Relaxed structures from a DFT study of Y on B's site in Al7BN8 (Cm)

They can include metastable forms and reference structures, such as a clean host or a free molecule. Learned potentials proposed many of the starting structures, and made any amorphous part.

A periodic cell (Al42B5N48Y), relaxed in r2SCAN:
96
Lattice="9.7657 0 0.0055 4.8829 -9.1373 0.0027 -0.0177 0 -10.5579" pbc="T T T"
Al 5.005 -6.078 -10.543
N 12.907 -6.095 -10.541
Al 9.889 -3.061 -10.54
N 8.024 -3.044 -10.544
Al 0.01 -0.001 -10.55
N 3.112 0 -10.495
Al 5.003 0 -10.545
N 10.414 -7.588 -9.7
Al 12.263 -7.592 -9.688
Al 7.375 -7.539 -9.738
Al 2.494 -1.6 -9.739
N 5.531 -1.55 -9.702
Al 7.38 -1.548 -9.691
N 5.487 -7.626 -9.626
Al 2.489 -4.626 -9.642
N 10.371 -4.598 -9.619
N 5.489 -4.54 -9.622
Al 7.373 -4.514 -9.639
N 10.371 -1.511 -9.623
N 8.091 -7.285 -8.056
N 3.208 -1.853 -8.056
Al 4.825 -7.577 -7.87
Al 9.934 -7.513 -7.923
Al 4.936 -4.594 -7.852
Al 5.052 -1.625 -7.925
Al 9.708 -1.561 -7.868
N 12.692 -7.492 -7.811
N 3.03 -4.798 -7.793
Al 9.82 -4.546 -7.848
N 7.915 -4.342 -7.79
N 7.807 -1.649 -7.815
Y 7.518 -9.136 -7.04
N 5.54 -6.112 -7.002
N 10.604 -6.05 -6.984
B 12.209 -6.093 -6.999
Al 7.383 -5.959 -7.009
Al 2.5 -3.181 -7.012
N 5.72 -3.089 -6.988
B 7.325 -3.048 -7.002
N 10.422 -3.026 -6.999
N 0.419 0 -7.015
N 5.379 0 -6.993
Al 7.327 -0.002 -6.972
N 12.765 -6.098 -5.393
N 7.882 -3.041 -5.397
Al 4.89 -6.104 -5.277
N 7.997 -6.108 -5.262
Al 5.001 -3.055 -5.251
N 3.115 -3.03 -5.264
Al 9.772 -3.034 -5.274
Al 9.884 -6.085 -5.248
Al 0.002 -0.001 -5.219
N 7.901 -0.002 -5.217
Al 4.962 -0.001 -5.136
N 3.118 -0.001 -4.915
Al 2.499 -4.551 -4.379
N 5.501 -4.605 -4.365
Al 7.382 -4.589 -4.375
N 10.383 -4.534 -4.362
N 5.484 -7.602 -4.342
N 10.41 -7.587 -4.318
Al 12.264 -7.616 -4.333
N 5.527 -1.552 -4.32
Al 7.381 -1.524 -4.334
N 10.368 -1.536 -4.34
Al 7.375 -7.547 -4.237
Al 2.493 -1.592 -4.24
Al 4.957 -7.624 -2.558
Al 9.845 -7.583 -2.555
Al 4.962 -4.566 -2.588
Al 9.844 -4.572 -2.585
N 3.048 -4.463 -2.551
Al 4.962 -1.556 -2.557
Al 9.842 -1.514 -2.555
N 12.814 -7.746 -2.5
N 7.93 -4.678 -2.547
N 7.934 -1.396 -2.502
N 7.929 -7.439 -2.439
N 3.046 -1.703 -2.442
N 5.712 -6.084 -1.738
B 7.361 -6.06 -1.712
N 10.443 -6.07 -1.712
Al 12.28 -6.088 -1.704
B 2.477 -3.082 -1.714
N 5.56 -3.068 -1.714
Al 7.396 -3.053 -1.706
N 10.595 -3.053 -1.734
N 0.682 0 -1.71
Al 2.521 -0.002 -1.692
N 5.706 0 -1.746
B 7.352 -0.002 -1.72
N 7.871 -6.023 -0.179
N 2.988 -3.118 -0.18
N 7.901 -0.001 -0.134
Al 9.77 -6.077 -0.006
Al 4.887 -3.061 -0.008

A periodic cell (Al42B5N48Y, charge +2), relaxed in r2SCAN:
96
Lattice="9.7657 0 0.0055 4.8829 -9.1373 0.0027 -0.0177 0 -10.5579" pbc="T T T"
Al 4.867 -9.115 -10.519
N 7.986 -9.096 -10.5
Al 9.892 -9.135 -10.522
Al 5.013 -6.073 -10.53
N 12.919 -6.089 -10.525
Al 4.889 -3.072 -10.544
Al 9.864 -3.063 -10.522
N 8.011 -3.008 -10.534
Al 2.409 -1.567 -10.073
Al 7.418 -7.433 -9.82
N 10.399 -7.572 -9.723
Al 12.229 -7.571 -9.693
Al 7.307 -1.547 -9.659
N 5.536 -7.627 -9.585
Al 2.489 -4.627 -9.614
N 10.374 -4.586 -9.617
N 5.513 -4.546 -9.612
Al 7.389 -4.487 -9.626
N 5.412 -1.556 -9.606
N 10.423 -1.492 -9.565
N 8.158 -7.163 -8.136
Al 4.714 -7.462 -7.894
Al 9.987 -7.496 -7.918
N 12.66 -7.364 -7.842
N 3.057 -4.677 -7.787
Al 4.964 -4.562 -7.837
Al 9.839 -4.521 -7.838
N 7.938 -4.31 -7.785
N 7.768 -1.676 -7.822
Al 9.62 -1.611 -7.846
Al 5.193 -1.52 -7.751
Y 7.087 -8.935 -7.514
N 3.398 -1.525 -7.114
N 4.96 -9.099 -7.038
Al 12.402 -9.08 -6.963
N 10.518 -9.035 -7.029
N 5.554 -6.111 -6.991
B 12.177 -6.064 -6.996
N 10.608 -5.999 -6.975
Al 7.402 -5.916 -7.034
B 7.327 -3.05 -7
N 10.446 -2.994 -6.975
N 5.746 -3.105 -6.948
Al 2.513 -3.161 -6.831
N 3.201 -0.578 -5.727
N 12.743 -6.162 -5.366
N 7.897 -3.035 -5.385
Al 4.868 -6.117 -5.271
N 8.002 -6.091 -5.288
Al 9.881 -6.108 -5.256
Al 5.005 -0.077 -5.322
Al 4.986 -3.105 -5.221
Al 9.777 -3.053 -5.248
N 7.899 -0.021 -5.153
Al 9.738 -0.032 -5.188
N 3.125 -3.234 -5.123
N 10.303 -7.673 -4.356
N 5.521 -7.644 -4.351
Al 7.385 -4.552 -4.384
Al 12.194 -7.666 -4.321
Al 12.227 -4.668 -4.293
N 5.52 -4.649 -4.338
N 10.357 -4.572 -4.338
Al 2.504 -1.713 -4.337
N 5.506 -1.567 -4.332
Al 7.359 -1.537 -4.32
N 10.396 -1.543 -4.336
Al 7.308 -7.331 -4.187
Al 9.86 -7.622 -2.563
Al 4.955 -4.564 -2.574
Al 9.827 -4.589 -2.573
Al 4.965 -1.552 -2.57
Al 9.845 -1.517 -2.555
N 12.797 -7.752 -2.494
Al 4.937 -7.639 -2.548
N 7.954 -7.492 -2.491
N 7.912 -4.677 -2.548
N 3.037 -4.475 -2.49
N 3.044 -1.656 -2.497
N 7.936 -1.397 -2.487
B 2.457 -3.134 -1.751
Al 7.388 -9.12 -1.746
N 5.712 -6.09 -1.734
N 10.437 -6.092 -1.728
Al 12.271 -6.106 -1.676
B 7.336 -5.969 -1.715
N 5.549 -3.06 -1.699
N 10.597 -3.057 -1.715
Al 7.385 -3.037 -1.701
N 0.671 -0.005 -1.678
N 5.71 -0.022 -1.724
B 7.347 -0.023 -1.715
N 7.888 -5.96 -0.24
N 3.013 -3.134 -0.166
N 7.881 -0.009 -0.088
Al 9.787 -6.061 -0.018

A periodic cell (Al42B5N48Y, charge -2), relaxed in r2SCAN:
96
Lattice="9.7657 0 0.0055 4.8829 -9.1373 0.0027 -0.0177 0 -10.5579" pbc="T T T"
Al 9.853 -9.121 -10.539
Al 4.975 -6.095 -10.542
N 12.875 -6.082 -10.526
N 3.082 -0.01 -10.475
Al 7.369 -1.544 -9.761
Al 7.356 -7.56 -9.692
N 10.386 -7.576 -9.678
Al 12.237 -7.572 -9.658
Al 7.364 -4.516 -9.707
Al 2.483 -1.609 -9.728
N 5.514 -1.543 -9.723
N 5.467 -7.635 -9.612
Al 2.482 -4.607 -9.637
N 10.368 -4.588 -9.618
N 5.477 -4.548 -9.645
N 10.362 -1.517 -9.62
N 8.062 -7.327 -7.997
N 3.189 -1.851 -8.044
Al 4.809 -7.579 -7.861
Al 9.908 -7.524 -7.899
Al 4.926 -4.595 -7.87
N 7.899 -4.365 -7.872
Al 5.038 -1.624 -7.945
N 7.791 -1.636 -7.894
Al 9.683 -1.573 -7.869
N 12.678 -7.487 -7.787
N 3.018 -4.796 -7.788
Al 9.803 -4.536 -7.849
B 7.319 -3.052 -7.081
N 5.531 -6.108 -7.004
N 10.589 -6.051 -6.984
B 12.203 -6.099 -6.987
Al 7.38 -5.941 -6.989
Al 2.483 -3.182 -6.992
N 5.691 -3.094 -7.035
N 10.404 -3.026 -6.976
N 0.39 -0.004 -7.016
Y 2.611 -0.027 -6.996
N 5.384 -0.014 -6.992
Al 7.334 -0.032 -6.958
N 7.846 -3.033 -5.616
N 12.773 -6.104 -5.39
Al 4.907 -6.09 -5.264
Al 5.033 -3.052 -5.261
N 3.13 -3.026 -5.26
N 7.992 -6.06 -5.235
Al 9.874 -6.078 -5.24
Al 9.702 -3.033 -5.212
N 7.887 -0.042 -5.189
Al 9.747 -0.002 -5.206
Al 4.991 -0.011 -5.124
N 8.026 -9.124 -4.898
N 5.522 -4.594 -4.367
N 10.408 -4.55 -4.369
Al 2.509 -4.549 -4.364
N 10.399 -1.508 -4.362
N 5.481 -7.602 -4.341
N 10.406 -7.582 -4.312
Al 12.26 -7.63 -4.319
Al 7.447 -4.448 -4.292
Al 7.447 -1.661 -4.253
N 5.55 -1.558 -4.319
Al 7.379 -7.522 -4.221
Al 2.506 -1.584 -4.225
Al 4.932 -7.649 -2.551
Al 5.001 -4.578 -2.587
Al 9.741 -4.498 -2.615
Al 9.733 -1.584 -2.596
Al 5.001 -1.542 -2.554
N 12.794 -7.667 -2.491
Al 9.819 -7.557 -2.545
N 3.073 -4.444 -2.541
N 7.91 -7.509 -2.417
N 7.861 -4.898 -2.446
N 3.07 -1.704 -2.432
N 7.864 -1.176 -2.401
Al 7.476 -3.051 -1.911
N 10.548 -9.086 -1.72
B 12.219 -9.057 -1.69
N 5.674 -6.133 -1.715
B 7.347 -6.138 -1.681
N 10.414 -6.023 -1.721
Al 12.253 -6.038 -1.704
B 2.492 -3.076 -1.715
N 5.595 -3.067 -1.733
N 10.634 -3.05 -1.718
N 0.652 -0.045 -1.722
Al 2.493 -0.04 -1.686
N 3.007 -3.112 -0.172
N 12.766 -9.083 -0.089
N 7.856 -6.077 -0.133
N 8.033 -3.045 -0.071
Al 9.753 -6.068 -0.011
Al 4.908 -3.061 -0.041
Al 9.892 -3.057 -0.001
Al 0.008 -0.007 0.001

A periodic cell (Al42B5N48Y, charge -1, atomic moments summing to 0.4 μB), relaxed in r2SCAN:
96
Lattice="9.7657 0 0.0055 4.8829 -9.1373 0.0027 -0.0177 0 -10.5579" pbc="T T T"
Al -0.004 -0.004 -10.554
Al 9.864 -9.129 -10.54
Al 4.985 -6.086 -10.542
N 12.886 -6.085 -10.534
Al 9.877 -3.058 -10.546
N 3.092 -0.006 -10.483
N 10.396 -7.581 -9.688
Al 12.246 -7.579 -9.672
Al 7.361 -7.549 -9.715
Al 7.364 -4.515 -9.674
Al 2.485 -1.605 -9.734
N 5.52 -1.545 -9.712
Al 7.372 -1.546 -9.727
N 5.473 -7.631 -9.619
Al 2.482 -4.615 -9.638
N 10.366 -4.592 -9.618
N 5.479 -4.543 -9.634
N 10.363 -1.514 -9.62
N 8.072 -7.307 -8.026
N 3.194 -1.852 -8.05
Al 4.813 -7.577 -7.866
Al 9.916 -7.519 -7.911
Al 4.924 -4.593 -7.862
Al 5.041 -1.627 -7.935
N 7.794 -1.641 -7.856
Al 9.69 -1.568 -7.867
N 12.679 -7.492 -7.797
N 3.017 -4.798 -7.789
Al 9.805 -4.539 -7.848
N 7.9 -4.354 -7.832
N 5.529 -6.108 -7.004
B 12.2 -6.098 -6.995
Al 7.376 -5.951 -7
N 10.591 -6.05 -6.985
Al 2.487 -3.181 -7.001
N 5.702 -3.093 -7.012
B 7.317 -3.05 -7.042
N 10.408 -3.026 -6.984
N 0.399 -0.001 -7.017
Y 2.616 -0.013 -7.016
N 5.376 -0.008 -6.993
Al 7.325 -0.018 -6.96
N 7.858 -3.039 -5.518
N 12.766 -6.101 -5.391
Al 4.895 -6.095 -5.27
Al 5.013 -3.053 -5.257
N 3.118 -3.03 -5.26
Al 14.636 -9.136 -5.209
N 7.989 -6.084 -5.248
Al 9.875 -6.083 -5.245
Al 9.733 -3.033 -5.24
N 7.888 -0.022 -5.198
Al 4.975 -0.007 -5.129
N 8.012 -9.132 -4.9
Al 2.499 -4.552 -4.37
N 5.51 -4.598 -4.365
N 10.391 -4.545 -4.367
N 10.378 -1.518 -4.353
N 5.478 -7.601 -4.341
N 10.403 -7.585 -4.314
Al 12.257 -7.62 -4.322
Al 7.411 -4.524 -4.337
N 5.537 -1.557 -4.318
Al 7.412 -1.592 -4.292
Al 7.372 -7.536 -4.229
Al 2.493 -1.588 -4.232
Al 4.938 -7.636 -2.554
Al 4.978 -4.573 -2.587
Al 9.788 -4.53 -2.601
Al 9.781 -1.552 -2.577
Al 4.978 -1.547 -2.553
N 12.799 -7.703 -2.493
Al 9.827 -7.567 -2.548
N 7.888 -4.808 -2.489
N 3.058 -4.45 -2.545
N 7.915 -7.476 -2.428
N 3.055 -1.704 -2.437
N 7.891 -1.262 -2.441
Al 7.438 -3.049 -1.812
N 10.561 -9.108 -1.73
B 12.223 -9.093 -1.699
N 5.687 -6.11 -1.725
B 7.35 -6.102 -1.696
Al 12.262 -6.06 -1.705
N 10.423 -6.041 -1.717
B 2.483 -3.076 -1.713
N 5.578 -3.068 -1.726
N 10.611 -3.05 -1.72
N 0.662 -0.025 -1.718
Al 2.502 -0.022 -1.687
N 7.859 -6.051 -0.155
N 2.996 -3.115 -0.177
N 12.771 -9.107 -0.106
Al 9.758 -6.072 -0.008
Al 4.897 -3.06 -0.025
N 8.032 -3.046 -0.033

A periodic cell (Al105B14N120Y), relaxed in r2SCAN:
240
Lattice="9.7746 -9.1373 5.2844 -9.7746 -9.1373 -5.2844 4.8652 -9.1373 -10.5552" pbc="T T T"
N -1.693 -20.148 -13.344
N -1.693 -16.401 -13.343
Al -4.939 -16.69 -13.158
Al 0.043 -22.882 -13.127
Al 0.043 -13.667 -13.128
N 0.842 -21.37 -12.267
Y -2.281 -18.276 -12.319
N 0.469 -18.274 -12.271
N -4.247 -15.223 -12.277
N 0.841 -15.18 -12.267
Al -2.403 -15.076 -12.282
N 2.981 -21.333 -10.667
N 2.98 -15.217 -10.667
N -1.927 -12.177 -10.67
Al -4.915 -15.234 -10.558
Al -0.033 -12.177 -10.551
N 3.113 -24.365 -10.528
Al 0.112 -21.325 -10.524
Al 4.87 -21.327 -10.545
N 3.076 -18.275 -10.538
N -1.777 -15.246 -10.538
Al 0.112 -15.225 -10.524
Al 4.87 -15.223 -10.545
N 3.113 -12.184 -10.528
Al 4.865 -9.138 -10.537
Al 0.05 -18.275 -10.411
N -1.791 -18.274 -10.178
Al 2.447 -10.698 -9.652
N 5.489 -25.903 -9.626
Al 2.471 -22.877 -9.637
N 5.491 -22.822 -9.626
N 0.643 -19.815 -9.597
Al 2.505 -19.787 -9.624
N 5.464 -19.818 -9.629
Al 2.505 -16.763 -9.624
N -4.302 -16.729 -9.624
N 0.642 -16.735 -9.597
N 5.464 -16.732 -9.628
N -4.285 -13.739 -9.643
Al -2.405 -13.732 -9.638
N 0.589 -13.673 -9.629
Al 2.472 -13.673 -9.637
N 5.49 -13.728 -9.626
N 0.578 -10.682 -9.637
N 5.489 -10.647 -9.626
Al -2.416 -16.674 -9.507
Al 4.931 -22.841 -7.853
Al -4.824 -13.703 -7.865
Al 4.931 -13.709 -7.853
Al -4.82 -10.672 -7.865
Al 4.836 -10.721 -7.873
Al 0.064 -10.646 -7.851
N 3.017 -22.96 -7.798
N 7.901 -22.598 -7.783
N 7.902 -19.895 -7.793
Al 0.062 -19.824 -7.827
Al 4.939 -19.781 -7.843
Al 9.819 -19.799 -7.845
N 3.028 -19.671 -7.783
N 3.028 -16.879 -7.783
Al 4.939 -16.769 -7.843
Al 9.819 -16.751 -7.845
Al 0.062 -16.727 -7.827
N 7.902 -16.655 -7.793
N 7.901 -13.951 -7.783
N -1.858 -13.831 -7.796
Al 0.052 -13.719 -7.848
N 3.016 -13.59 -7.797
N -6.737 -10.784 -7.809
N 2.956 -10.831 -7.81
N -1.855 -10.534 -7.798
N 2.955 -7.444 -7.809
N -1.86 -16.575 -7.705
N 0.648 -21.332 -6.971
Al 2.486 -21.321 -6.97
N 5.684 -21.31 -7.01
B 7.33 -21.291 -7.012
N 10.416 -21.304 -6.979
N 0.801 -18.275 -7.004
B 2.442 -18.275 -6.988
N 5.526 -18.275 -6.981
Al 7.363 -18.275 -6.966
N 10.579 -18.275 -6.999
B 7.33 -15.259 -7.012
N -4.081 -15.229 -7.003
B -2.436 -15.235 -6.959
N 0.648 -15.219 -6.971
Al 2.487 -15.23 -6.97
N 5.684 -15.24 -7.01
N 10.417 -15.246 -6.979
Al 7.372 -12.335 -6.997
B -7.313 -12.218 -7.02
N -4.23 -12.189 -7.014
Al -2.391 -12.185 -6.986
N 0.791 -12.19 -7.007
B 2.411 -12.18 -7.006
N 5.527 -12.189 -6.993
N -4.069 -9.137 -7.029
B -2.429 -9.137 -7.009
N 0.668 -9.138 -6.998
Al 2.521 -9.138 -6.976
N 5.276 -9.137 -7.013
N -6.784 -12.238 -5.496
N 2.966 -18.275 -5.396
N 12.735 -18.275 -5.374
N -1.921 -15.217 -5.362
N 7.848 -15.236 -5.386
N 2.956 -12.174 -5.398
N -1.88 -9.137 -5.423
N 2.957 -6.1 -5.398
Al 5.005 -21.32 -5.251
Al 4.866 -18.275 -5.268
Al -0.02 -15.226 -5.258
Al 5.005 -15.229 -5.251
Al 9.742 -15.235 -5.267
Al -4.882 -12.19 -5.3
N -1.755 -12.196 -5.26
Al 0.112 -12.195 -5.253
Al 4.859 -12.178 -5.273
N 7.997 -12.167 -5.253
Al -4.738 -9.138 -5.268
Al 0.009 -9.137 -5.286
Al 0.111 -6.08 -5.253
N 3.129 -21.323 -5.249
Al 0.118 -18.275 -5.241
N 7.999 -18.275 -5.245
Al 9.869 -18.275 -5.25
N 3.128 -15.227 -5.249
N -6.636 -9.138 -5.233
N 3.031 -9.137 -5.204
Al 4.882 -9.137 -5.2
Al -7.267 -10.733 -4.481
Al -7.267 -7.541 -4.481
Al 2.488 -19.83 -4.363
N 5.489 -19.773 -4.355
Al 7.368 -19.765 -4.355
N 5.489 -16.777 -4.355
Al 7.368 -16.785 -4.354
Al 2.488 -16.719 -4.362
N 10.353 -16.731 -4.352
Al 12.222 -16.714 -4.368
Al -2.406 -13.666 -4.351
Al 2.484 -13.732 -4.373
N 5.489 -13.673 -4.359
Al 7.369 -13.681 -4.354
N -4.211 -10.689 -4.415
Al -2.352 -10.684 -4.398
N -4.212 -7.586 -4.416
Al -2.353 -7.59 -4.398
Al 2.484 -4.542 -4.374
N 0.606 -19.824 -4.349
Al -2.398 -16.782 -4.348
N 0.606 -16.726 -4.349
N -4.293 -13.68 -4.35
N 0.607 -13.731 -4.35
N 10.363 -13.739 -4.345
N 5.472 -10.683 -4.34
N 0.568 -10.645 -4.343
Al 2.443 -10.64 -4.341
N 0.568 -7.63 -4.343
Al 2.443 -7.633 -4.342
N 0.606 -4.544 -4.35
Al 7.359 -10.738 -4.224
Al -4.714 -7.503 -2.651
Al 0.074 -16.764 -2.57
Al 9.839 -16.767 -2.567
Al 4.954 -16.739 -2.581
Al 0.07 -13.692 -2.577
Al 4.951 -13.708 -2.58
Al 9.826 -13.694 -2.564
Al -4.714 -10.771 -2.65
Al 0.037 -10.667 -2.564
Al 4.93 -10.649 -2.557
Al 0.037 -7.607 -2.564
Al 4.931 -7.624 -2.557
Al 0.07 -4.582 -2.577
N -1.844 -16.881 -2.508
N 7.919 -16.878 -2.514
N 3.038 -16.628 -2.524
N 3.032 -13.809 -2.542
N -1.843 -13.583 -2.512
N 7.915 -13.581 -2.512
N -1.89 -10.772 -2.515
N 3.018 -10.531 -2.51
N 3.018 -7.743 -2.51
N -1.89 -7.503 -2.515
N -1.844 -4.691 -2.513
N 3.032 -4.466 -2.542
N 7.914 -10.836 -2.422
N 0.662 -18.275 -1.699
Al 2.506 -18.275 -1.702
Al -2.384 -15.234 -1.7
N 0.817 -15.222 -1.739
B 2.462 -15.194 -1.736
N 5.545 -15.222 -1.73
Al 7.383 -15.227 -1.702
N 10.565 -15.223 -1.722
B 12.185 -15.231 -1.721
B -2.425 -12.22 -1.696
N 0.647 -12.177 -1.711
Al 2.489 -12.177 -1.702
N 5.693 -12.182 -1.719
B 7.339 -12.176 -1.675
Al -2.464 -9.137 -1.699
N 0.802 -9.137 -1.729
B 2.439 -9.137 -1.708
N 5.537 -9.137 -1.705
Al 7.379 -9.137 -1.669
B -2.426 -6.054 -1.696
N 0.646 -6.097 -1.711
Al 2.489 -6.097 -1.702
N 0.817 -3.053 -1.739
Al -2.384 -3.041 -1.7
N 2.99 -15.174 -0.211
N 7.853 -12.195 -0.078
N 2.971 -9.137 -0.116
Al 0.122 -15.22 0.018
Al 4.892 -15.222 -0.016
N 8.019 -15.216 0.024
N 3.126 -12.167 0.024
Al 5.003 -12.178 0.032
Al 9.755 -12.187 0.026
Al 0.104 -9.137 0.022
Al 4.874 -9.137 0.013
N 3.126 -6.108 0.024
Al 5.003 -6.096 0.032
Al 0.122 -3.055 0.018
N 8.016 -9.137 0.053
Al 2.506 -13.659 0.911
N 5.481 -13.732 0.935
Al 7.369 -13.746 0.933
Al 2.485 -10.682 0.92
N 5.494 -10.633 0.933
Al 7.376 -10.63 0.937
Al 2.485 -7.593 0.92
N 5.494 -7.642 0.933
Al 2.505 -4.616 0.911
Al 9.849 -10.649 2.714
N 7.93 -10.531 2.777
B 7.345 -9.137 3.575

A periodic cell (Al105B14N120Y, charge -2), relaxed in r2SCAN:
240
Lattice="9.7746 -9.1373 5.2844 -9.7746 -9.1373 -5.2844 4.8652 -9.1373 -10.5552" pbc="T T T"
N -1.678 -20.158 -13.34
N -1.694 -16.449 -13.313
Al -4.939 -16.698 -13.155
Al 0.057 -22.876 -13.131
Al 0.041 -13.671 -13.147
N 0.861 -21.369 -12.271
Y -2.286 -18.306 -12.288
N 0.495 -18.283 -12.272
N -4.242 -15.222 -12.287
N 0.838 -15.184 -12.281
Al -2.397 -15.089 -12.295
N 3.009 -21.332 -10.677
N 2.982 -15.218 -10.691
N -1.925 -12.175 -10.682
Al -4.908 -15.238 -10.565
Al -0.033 -12.18 -10.57
N 3.113 -12.183 -10.556
N 3.114 -24.373 -10.526
Al 0.125 -21.324 -10.529
N 3.081 -18.267 -10.533
N -1.776 -15.243 -10.545
Al 0.112 -15.228 -10.539
Al 4.873 -15.212 -10.545
Al 4.868 -9.147 -10.538
Al 0.077 -18.274 -10.412
N -1.756 -18.27 -10.167
N -4.281 -13.735 -9.651
N 0.587 -13.676 -9.655
Al 2.47 -13.678 -9.669
N 0.574 -10.68 -9.666
Al 2.445 -10.691 -9.687
N 5.484 -25.918 -9.62
Al 2.493 -22.872 -9.646
N 5.499 -22.824 -9.643
N 0.667 -19.818 -9.602
Al 2.529 -19.789 -9.632
N 5.475 -19.813 -9.642
Al 2.516 -16.754 -9.622
N -4.294 -16.726 -9.632
N 0.655 -16.726 -9.6
N 5.46 -16.714 -9.618
Al -2.4 -13.73 -9.647
N 5.499 -13.717 -9.627
N 5.496 -10.653 -9.626
Al -2.411 -16.677 -9.512
Al 4.945 -22.84 -7.87
Al 4.954 -19.78 -7.859
Al 9.819 -19.8 -7.866
Al 9.831 -16.746 -7.858
Al -4.813 -13.703 -7.869
Al 0.054 -13.722 -7.869
N 3.021 -13.616 -7.865
N 2.95 -10.807 -7.877
Al -4.808 -10.67 -7.869
Al 4.826 -10.73 -7.87
Al 0.065 -10.642 -7.874
N 3.033 -22.955 -7.807
N 7.901 -22.607 -7.809
N 7.903 -19.904 -7.818
Al 0.077 -19.823 -7.834
N 3.047 -19.67 -7.79
N 3.031 -16.873 -7.775
Al 4.939 -16.756 -7.835
Al 0.068 -16.723 -7.83
N 7.915 -16.642 -7.786
N 7.914 -13.944 -7.778
N -1.858 -13.836 -7.807
Al 4.929 -13.699 -7.848
N -6.726 -10.801 -7.811
N -1.853 -10.53 -7.816
N 2.957 -7.451 -7.804
N -1.855 -16.576 -7.711
N 0.765 -12.188 -7.059
B 2.411 -12.18 -7.068
N 0.668 -21.331 -6.975
Al 2.505 -21.317 -6.978
N 5.691 -21.31 -7.023
B 7.335 -21.291 -7.036
N 10.416 -21.306 -6.998
N 0.813 -18.272 -7.012
B 2.453 -18.262 -6.987
N 5.532 -18.273 -6.991
Al 7.369 -18.276 -6.988
N 10.578 -18.275 -7.015
B 7.342 -15.257 -7.003
N -4.073 -15.228 -7.006
B -2.428 -15.235 -6.965
N 0.654 -15.215 -6.979
Al 2.496 -15.204 -6.957
N 5.693 -15.235 -7.008
N 10.433 -15.243 -6.988
Al 7.362 -12.336 -6.983
B -7.296 -12.214 -7.033
N -4.215 -12.188 -7.019
Al -2.372 -12.183 -6.991
N 5.521 -12.185 -6.972
Al 2.526 -9.163 -6.962
N -4.059 -9.134 -7.032
B -2.422 -9.134 -7.012
N 0.668 -9.14 -7.007
N 5.273 -9.14 -7.017
N 2.921 -12.176 -5.614
N -6.77 -12.235 -5.494
N 2.972 -18.265 -5.401
N 12.738 -18.27 -5.397
N -1.9 -15.215 -5.368
N 7.87 -15.233 -5.388
N -1.863 -9.137 -5.428
N 2.964 -6.109 -5.406
N 3.137 -21.322 -5.253
Al 5.013 -21.319 -5.263
Al 0.125 -18.27 -5.251
Al 4.871 -18.268 -5.275
N 8 -18.271 -5.261
Al 9.869 -18.269 -5.266
Al 0.013 -15.21 -5.255
Al 9.759 -15.23 -5.273
Al -4.865 -12.187 -5.302
N -1.734 -12.197 -5.27
Al 0.155 -12.191 -5.269
N 8.016 -12.162 -5.251
Al 0.042 -9.151 -5.279
Al -4.733 -9.141 -5.274
Al 0.116 -6.082 -5.262
N 3.127 -15.185 -5.231
Al 4.997 -15.22 -5.25
Al 4.794 -12.174 -5.216
N -6.632 -9.156 -5.226
N 3.025 -9.18 -5.182
Al 4.871 -9.139 -5.2
Al -7.261 -10.742 -4.472
Al -7.268 -7.571 -4.452
N 0.619 -19.818 -4.354
Al 2.5 -19.823 -4.367
N 5.492 -19.771 -4.364
Al 7.372 -19.76 -4.369
Al -2.387 -16.781 -4.365
N 5.494 -16.777 -4.362
Al 7.371 -16.779 -4.364
Al 2.499 -16.692 -4.353
N 10.358 -16.732 -4.359
Al 12.227 -16.72 -4.365
N -4.272 -13.676 -4.353
Al -2.375 -13.664 -4.353
N 0.631 -13.722 -4.355
N 5.512 -13.689 -4.371
Al 7.371 -13.676 -4.352
N 10.387 -13.736 -4.353
N -4.19 -10.688 -4.42
Al -2.321 -10.686 -4.397
N 5.502 -10.655 -4.364
N -4.209 -7.588 -4.423
Al -2.346 -7.59 -4.41
N 0.62 -4.546 -4.357
Al 2.497 -4.549 -4.378
N 0.611 -16.728 -4.35
Al 2.55 -13.602 -4.301
Al 2.522 -10.77 -4.262
N 0.596 -10.651 -4.346
Al 2.453 -7.657 -4.33
N 0.573 -7.624 -4.345
Al 7.362 -10.732 -4.219
Al -4.697 -10.772 -2.654
Al -4.712 -7.52 -2.653
Al 0.075 -16.779 -2.571
Al 9.841 -16.767 -2.57
Al 4.95 -16.73 -2.585
Al 0.12 -13.697 -2.58
Al 9.842 -13.692 -2.573
Al 4.858 -13.644 -2.613
Al 0.091 -10.657 -2.567
Al 4.837 -10.714 -2.6
Al 0.037 -7.588 -2.566
Al 4.928 -7.633 -2.561
Al 0.07 -4.575 -2.586
N -1.845 -16.889 -2.52
N 7.923 -16.877 -2.522
N 3.044 -16.707 -2.524
N 2.974 -14.03 -2.452
N -1.819 -13.583 -2.514
N 7.943 -13.586 -2.519
N -1.861 -10.772 -2.517
N 3.024 -7.658 -2.507
N -1.889 -7.494 -2.527
N -1.843 -4.691 -2.53
N 3.042 -4.44 -2.543
N 7.942 -10.838 -2.426
N 2.962 -10.302 -2.399
Al 2.58 -12.17 -1.901
N 5.531 -15.195 -1.752
N 0.664 -18.292 -1.699
Al 2.51 -18.305 -1.698
N 0.785 -15.263 -1.724
B 2.458 -15.252 -1.714
Al -2.363 -15.232 -1.706
Al 7.367 -15.214 -1.718
N 10.576 -15.222 -1.73
B 12.194 -15.243 -1.724
B -2.397 -12.22 -1.703
N 0.693 -12.176 -1.732
N 5.747 -12.182 -1.71
B 7.343 -12.176 -1.679
N 5.527 -9.162 -1.73
Al 7.366 -9.152 -1.687
Al -2.437 -9.139 -1.704
N 0.769 -9.088 -1.712
B 2.434 -9.073 -1.686
B -2.423 -6.062 -1.713
N 0.647 -6.076 -1.71
Al 2.492 -6.059 -1.697
N 0.821 -3.052 -1.744
Al -2.385 -3.041 -1.723
N 2.984 -15.225 -0.164
N 3.136 -12.167 -0.054
N 7.879 -12.193 -0.07
N 2.972 -9.087 -0.066
Al 0.123 -15.234 0.021
Al 4.885 -15.223 -0.035
N 8.021 -15.213 0.009
Al 0.046 -12.186 -0.024
Al 5.006 -12.177 0.007
Al 9.771 -12.185 0.021
Al 0.108 -9.121 0.027
Al 4.87 -9.134 -0.009
N 8.021 -9.138 0.036
N 3.133 -6.088 0.032
Al 5.011 -6.091 0.029
Al 0.123 -3.053 0.012
Al 2.517 -13.653 0.855
N 5.485 -13.733 0.922
Al 7.37 -13.743 0.917
Al 2.5 -10.685 0.865
N 5.498 -10.63 0.92
Al 7.378 -10.629 0.92
Al 2.485 -7.569 0.938
N 5.508 -7.638 0.922
Al 2.512 -4.602 0.92
Al 9.85 -10.653 2.707
N 7.932 -10.531 2.76
B 7.348 -9.13 3.557
